Relaxed surfaces of Pt2Al3 (P-3m1)

Miller indices refer to the conventional cell with roughly a = 4.2 Å, c = 5.2 Å. A slab's termination, or an adsorbate's site, needn't be the most stable one. Unless it was free, the lattice is the bulk crystal's, which may come from another functional.

A (01-11) slab (9 Al and 6 Pt atoms), relaxed in r2SCAN:
15
Lattice="4.211 0 0 -2.1055 6.3422 0 0 0 22.0592" pbc="T T F"
Al 2.106 3.67 7.456
Pt 0 5.016 7.699
Al 0 0.121 7.899
Pt 2.106 1.449 8.561
Al 0 2.877 9.001
Al 0 5.58 10.132
Pt 0 0.682 10.541
Al 2.106 2.097 11.03
Pt 0 3.512 11.518
Al 2.106 4.956 11.927
Al 0 1.317 13.058
Pt 2.106 2.745 13.498
Al 0 4.073 14.16
Pt 2.106 5.52 14.36
Al 2.106 0.524 14.603

A (01-11) slab with H added as an adsorbate (18 Al, 1 H and 12 Pt atoms), relaxed in r2SCAN with the first 16 atoms held:
31
Lattice="2.1055 6.3422 0 -8.422 0 0 0 0 22.0592" pbc="T T F"
Al -6.317 3.67 6.206
Al -2.106 3.67 6.206
Pt -4.211 5.016 6.449
Pt 0 5.016 6.449
Al -4.211 0.121 6.649
Al 0 0.121 6.649
Pt -6.317 1.449 7.311
Pt -2.106 1.449 7.311
Al -4.211 2.877 7.751
Al 0 2.877 7.751
Al -4.211 5.58 8.882
Al 0 5.58 8.882
Pt -4.211 0.682 9.291
Pt 0 0.682 9.291
Al -6.317 2.097 9.78
Al -2.106 2.097 9.78
Pt -4.216 3.506 10.269
Pt 0.006 3.507 10.268
Al -2.1 4.944 10.66
Al -6.33 4.973 10.735
Al -4.206 1.324 11.804
Al 0.008 1.323 11.792
Pt -6.303 2.756 12.262
Pt -2.093 2.761 12.254
Al -4.21 4.078 12.872
Al 0.039 4.109 12.884
Pt -2.107 5.526 13.095
Pt -6.301 5.589 13.249
Al -2.109 0.547 13.347
Al -6.285 0.572 13.422
H -5.522 6.299 14.612

A (01-11) slab with H added as an adsorbate (18 Al, 1 H and 12 Pt atoms), relaxed in r2SCAN with the first 16 atoms held:
31
Lattice="2.1055 6.3422 0 -8.422 0 0 0 0 22.0592" pbc="T T F"
Al -6.317 3.67 6.206
Al -2.106 3.67 6.206
Pt -4.211 5.016 6.449
Pt 0 5.016 6.449
Al -4.211 0.121 6.649
Al 0 0.121 6.649
Pt -6.317 1.449 7.311
Pt -2.106 1.449 7.311
Al -4.211 2.877 7.751
Al 0 2.877 7.751
Al -4.211 5.58 8.882
Al 0 5.58 8.882
Pt -4.211 0.682 9.291
Pt 0 0.682 9.291
Al -6.317 2.097 9.78
Al -2.106 2.097 9.78
Pt -4.208 3.506 10.263
Pt -0.002 3.513 10.265
Al -6.317 4.954 10.673
Al -2.103 4.952 10.668
Al -4.271 1.319 11.845
Al 0.066 1.316 11.841
Pt -2.104 2.741 12.236
Pt -6.312 2.77 12.222
Al -4.206 4.127 12.849
Al 0.001 4.041 12.918
Pt -6.329 5.522 13.096
Pt -2.088 5.514 13.088
Al -2.103 0.54 13.318
Al -6.311 0.655 13.695
H -6.312 0.881 15.274

A (01-11) slab with CO added as an adsorbate (18 Al, 1 C, 1 O and 12 Pt atoms), relaxed in r2SCAN with the first 16 atoms held:
32
Lattice="2.1055 6.3422 0 -8.422 0 0 0 0 22.0592" pbc="T T F"
Al -6.317 3.67 6.206
Al -2.106 3.67 6.206
Pt -4.211 5.016 6.449
Pt 0 5.016 6.449
Al -4.211 0.121 6.649
Al 0 0.121 6.649
Pt -6.317 1.449 7.311
Pt -2.106 1.449 7.311
Al -4.211 2.877 7.751
Al 0 2.877 7.751
Al -4.211 5.58 8.882
Al 0 5.58 8.882
Pt -4.211 0.682 9.291
Pt 0 0.682 9.291
Al -6.317 2.097 9.78
Al -2.106 2.097 9.78
Pt -4.212 3.511 10.265
Pt 0.002 3.514 10.273
Al -2.102 4.934 10.644
Al -6.314 4.993 10.794
Al -4.206 1.31 11.784
Al -0.004 1.286 11.822
Pt -6.32 2.738 12.23
Pt -2.1 2.73 12.266
Al -4.215 4.068 12.853
Al 0.004 4.066 12.86
Pt -2.108 5.497 13.075
Al -2.145 0.536 13.341
Al -6.271 0.551 13.344
Pt -6.312 5.541 13.41
C -6.301 5.291 15.327
O -6.295 5.161 16.465

A (01-11) slab with CO added as an adsorbate (18 Al, 1 C, 1 O and 12 Pt atoms), relaxed in r2SCAN with the first 16 atoms held:
32
Lattice="2.1055 6.3422 0 -8.422 0 0 0 0 22.0592" pbc="T T F"
Al -6.317 3.67 6.206
Al -2.106 3.67 6.206
Pt -4.211 5.016 6.449
Pt 0 5.016 6.449
Al -4.211 0.121 6.649
Al 0 0.121 6.649
Pt -6.317 1.449 7.311
Pt -2.106 1.449 7.311
Al -4.211 2.877 7.751
Al 0 2.877 7.751
Al -4.211 5.58 8.882
Al 0 5.58 8.882
Pt -4.211 0.682 9.291
Pt 0 0.682 9.291
Al -6.317 2.097 9.78
Al -2.106 2.097 9.78
Pt -4.209 3.511 10.279
Pt 0 3.509 10.273
Al -6.318 4.954 10.675
Al -2.1 4.951 10.672
Al -4.23 1.318 11.819
Al 0.018 1.32 11.823
Pt -6.315 2.768 12.241
Pt -2.104 2.746 12.256
Al -4.207 4.084 12.896
Al -0.002 4.06 12.913
Pt -6.323 5.517 13.113
Pt -2.098 5.515 13.108
Al -2.104 0.529 13.347
Al -6.316 0.554 13.436
C -6.277 1.206 15.359
O -6.237 1.564 16.434
